Relaxed crystal structures

SbICl8 (Cm), relaxed in r2SCAN+D4:
{"group": "Cm", "cell": {"a": 12.233, "b": 6.985, "c": 7.419, "beta": 96.68}, "sites": [["Sb", "2a", 0.023, 0, 0.757], ["I", "2a", 0.1597, 0.5, 0.1417], ["Cl", "4b", 0.0002, 0.238, 0.0049], ["Cl", "4b", 0.0346, 0.2499, 0.5497], ["Cl", "2a", 0.2133, 0, 0.8454], ["Cl", "2a", 0.8291, 0, 0.7173], ["Cl", "4b", 0.2723, 0.2537, 0.2746]]}

SbCNCl6 (Cm), relaxed in r2SCAN+D4:
{"group": "Cm", "cell": {"a": 9.27, "b": 8.016, "c": 8.478, "beta": 115.25}, "sites": [["Sb", "2a", 0, 0, 0], ["Cl", "2a", 0.1085, 0, 0.7971], ["Cl", "2a", 0.2462, 0, 0.2523], ["Cl", "2a", 0.7297, 0, 0.7914], ["Cl", "4b", 0.9891, 0.2916, 0.018], ["N", "2a", 0.8909, 0, 0.1936], ["C", "2a", 0.8285, 0, 0.2855], ["Cl", "2a", 0.7496, 0, 0.4196]]}

SbNH3Cl5 (P1), relaxed in r2SCAN+D4:
{"group": "P1", "cell": {"a": 5.998, "b": 5.676, "c": 7.936, "alpha": 107.71, "beta": 99.75, "gamma": 57.92}, "sites": [["Sb", "1a", 0, 0, 0], ["Cl", "1a", 0.6465, 0.4773, 1.0234], ["Cl", "1a", 1.2937, 0.1892, 1.0688], ["Cl", "1a", 0.9664, 1.0108, 0.2976], ["Cl", "1a", 0.4289, 0.5816, 0.5749], ["Cl", "1a", 0.7012, 0.8593, 0.6575], ["N", "1a", 0.2652, 0.381, 0.5044], ["H", "1a", 0.0728, 0.5135, 0.5508], ["H", "1a", 0.376, 0.2003, 0.554], ["H", "1a", 0.2654, 0.3207, 0.3684]]}

SbCl5·H2O (P1), relaxed in r2SCAN+D4:
{"group": "P1", "cell": {"a": 7.162, "b": 4.763, "c": 7.138, "alpha": 107.81, "beta": 96.64, "gamma": 61.54}, "sites": [["Sb", "1a", 0, 0, 0], ["Cl", "1a", 0.7658, 0.4686, -0.1144], ["Cl", "1a", 0.2304, 0.2323, 0.1562], ["Cl", "1a", 0.7784, 0.2211, 0.2915], ["Cl", "1a", 0.2778, 0.9389, 0.6198], ["Cl", "1a", 0.4731, 1.1508, 0.6985], ["O", "1a", -0.0033, 0.7362, 0.5823], ["H", "1a", -0.0949, 0.859, 0.4935], ["H", "1a", 0.0502, 0.504, 0.5086]]}

SbNH3Cl5 (Cm), relaxed in r2SCAN+D4:
{"group": "Cm", "cell": {"a": 11.478, "b": 8.715, "c": 9.125, "beta": 82.35}, "sites": [["Sb", "2a", 0, 0, 0], ["Sb", "2a", 0.3565, 0, 0.4416], ["Cl", "4b", 0.9075, 0.1903, 0.1694], ["Cl", "2a", 0.8454, 0, 0.8561], ["Cl", "4b", 0.1074, 0.1949, 0.8644], ["Cl", "2a", 0.1439, 0, 0.4937], ["Cl", "4b", 0.3864, 0.2017, 0.5991], ["Cl", "2a", 0.6344, 0, 0.3691], ["Cl", "2a", 0.6659, 0, 0.5943], ["N", "2a", 0.1437, 0, 0.141], ["N", "2a", 0.6018, 0, 0.1302], ["H", "2a", 0.1162, 0, 0.2531], ["H", "4b", 0.1943, 0.0947, 0.115], ["H", "2a", 0.6805, 0, 0.0649], ["H", "4b", 0.5559, 0.0949, 0.1087]]}

Sb2(NH3)NH2Cl11 (P1), relaxed in r2SCAN+D3:
{"group": "P1", "cell": {"a": 6.752, "b": 11.688, "c": 6.411, "alpha": 61.6, "beta": 91.48, "gamma": 75.98}, "sites": [["Sb", "1a", 0, 0, 0], ["Sb", "1a", 0.4321, 0.4351, 0.8333], ["Cl", "1a", 0.8907, -0.0759, 0.3753], ["Cl", "1a", 0.151, 0.7716, 0.0901], ["Cl", "1a", 0.6793, 1.0195, 0.8072], ["Cl", "1a", 0.8975, 0.2289, 0.9291], ["Cl", "1a", 0.1375, 1.0805, 0.6366], ["Cl", "1a", 0.2941, 0.3876, 0.5485], ["Cl", "1a", 0.1091, 0.5676, 0.8389], ["Cl", "1a", 0.4201, 0.2354, 1.1888], ["Cl", "1a", 0.6857, 0.6498, 0.4233], ["Cl", "1a", 0.5421, 0.7266, 0.6823], ["Cl", "1a", 0.7896, 0.4254, 0.2809], ["N", "1a", 0.2985, -0.0171, 0.1699], ["N", "1a", 0.8084, 0.5828, 0.2111], ["H", "1a", 0.2959, 0.0724, 0.1642], ["H", "1a", 0.4132, -0.0358, 0.0796], ["H", "1a", 0.3366, 0.9062, 0.3461], ["H", "1a", 0.9622, 0.5769, 0.2324], ["H", "1a", 0.7357, 0.65, 1.0354]]}
